Relaxed structures: β-In0.25Ga1.75O3/β-Al0.25In0.5Ga1.25O3 on β-Al0.5In0.5GaO3(010)

Each layer is strained to the substrate's lattice, and an alloy is one ordered cell. In a superlattice, the layers' middles were held while the interfaces relaxed.

A superlattice of the two layers (Al3Ga43In10O84), relaxed in r2SCAN:
140
Lattice="5.867 0 0 -2.7913 12.1905 0 0 0 21.7175" pbc="T T T"
Ga 4.39 1.043 0.037
In 3.033 4.135 0.016
O 0.175 6.085 0.046
O 0.253 10.114 0.01
O 2.889 10.264 0.021
Ga -1.337 11.114 0.037
O 0.182 1.861 0.089
O 2.752 1.964 0.07
O -1.219 8.146 1.412
Ga 3.043 7.292 1.514
O 1.491 8.315 1.472
O 4.35 0.049 1.585
Al 1.358 1.832 1.596
O 1.513 3.817 1.567
O 4.399 4.051 1.58
Ga 0.072 4.996 1.553
Ga 1.709 10.328 1.575
O -1.294 12.159 1.564
Ga 4.403 1.078 3.124
O 0.22 1.85 3.134
O 2.737 1.954 3.115
In 2.998 4.138 3.121
O 2.973 6.301 3.093
In 0.044 8.068 3.087
O 0.302 10.233 3.13
O 2.928 10.288 3.125
Ga -1.316 11.186 3.132
O 0.172 5.923 3.152
O 4.372 0.103 4.691
Al 1.343 1.826 4.691
O 1.508 3.775 4.691
O 4.363 3.984 4.691
Ga 0.042 4.91 4.691
Ga 3.019 7.24 4.691
O -1.302 8.158 4.691
O 1.542 8.348 4.691
Ga 1.746 10.388 4.691
O -1.292 12.181 4.691
Ga 4.407 1.085 6.254
O 0.219 1.863 6.254
O 2.734 1.943 6.254
In 2.993 4.101 6.254
O 0.138 5.901 6.254
O 2.929 6.249 6.254
In 0.061 8.074 6.254
O 0.311 10.25 6.254
O 2.927 10.33 6.254
Ga -1.304 11.198 6.254
O 4.363 0.076 7.803
Al 1.354 1.831 7.797
O 1.517 3.785 7.816
O 4.362 4.001 7.814
Ga 0.048 4.912 7.811
Ga 3.021 7.255 7.818
O -1.298 8.175 7.832
O 1.529 8.342 7.828
Ga 1.736 10.361 7.805
O -1.295 12.174 7.82
O 0.182 1.868 9.308
O 2.743 1.963 9.328
O 0.166 5.929 9.348
Ga 4.385 1.061 9.357
In 3.007 4.145 9.381
O 2.976 6.307 9.409
In 0.041 8.065 9.427
O 0.301 10.227 9.378
O 2.916 10.272 9.376
Ga -1.326 11.158 9.36
O 4.353 0.059 10.914
Ga 1.318 1.836 10.903
O 1.529 3.872 10.939
O 4.409 4.041 10.923
Ga 0.064 5.015 10.949
Ga 1.701 10.328 10.924
O -1.301 12.108 10.938
Ga 3.039 7.294 10.985
O 1.486 8.311 11.034
O -1.228 8.156 11.094
Ga 4.376 1.029 12.476
O 0.148 1.878 12.469
O 2.76 1.97 12.488
In 3.043 4.136 12.489
O 0.167 6.095 12.457
O 2.974 6.274 12.51
Ga 0.052 8.097 12.533
O 0.254 10.11 12.489
O 2.878 10.251 12.48
Ga -1.345 11.087 12.475
O 4.33 0.013 14.018
Ga 1.332 1.834 14.018
O 1.53 3.909 14.027
O 4.447 4.093 14.024
Ga 0.089 5.093 14.018
Ga 3.059 7.322 14.025
O -1.158 8.129 14.044
O 1.445 8.274 14.024
Ga 1.664 10.283 14.016
O -1.31 12.084 14.027
Ga 4.37 1.013 15.562
O 0.143 1.862 15.562
O 2.762 1.978 15.562
In 3.047 4.173 15.562
O 0.185 6.117 15.562
O 3.005 6.322 15.562
Ga 0.046 8.082 15.562
O 0.248 10.085 15.562
O 2.879 10.192 15.562
Ga -1.358 11.063 15.562
O 4.328 -0.001 17.101
Ga 1.333 1.835 17.101
O 1.533 3.912 17.101
O 4.444 4.099 17.101
Ga 0.089 5.094 17.101
Ga 3.061 7.334 17.101
O -1.153 8.135 17.101
O 1.443 8.272 17.101
Ga 1.661 10.263 17.101
O -1.31 12.077 17.101
Ga 4.369 1.016 18.645
O 2.763 1.98 18.645
In 3.047 4.163 18.646
O 2.999 6.314 18.635
Ga 0.047 8.085 18.634
O 0.146 1.861 18.652
O 0.184 6.111 18.65
O 0.246 10.09 18.65
O 2.874 10.209 18.654
Ga -1.358 11.076 18.652
O 4.336 0.033 20.204
Ga 1.317 1.838 20.214
O 1.526 3.899 20.191
O 4.441 4.086 20.195
Ga 0.084 5.091 20.196
Ga 3.058 7.315 20.179
O -1.154 8.113 20.163
O 1.45 8.278 20.189
Ga 1.666 10.293 20.203
O -1.303 12.095 20.19
O 2.974 6.272 21.703
Ga 0.053 8.096 21.68
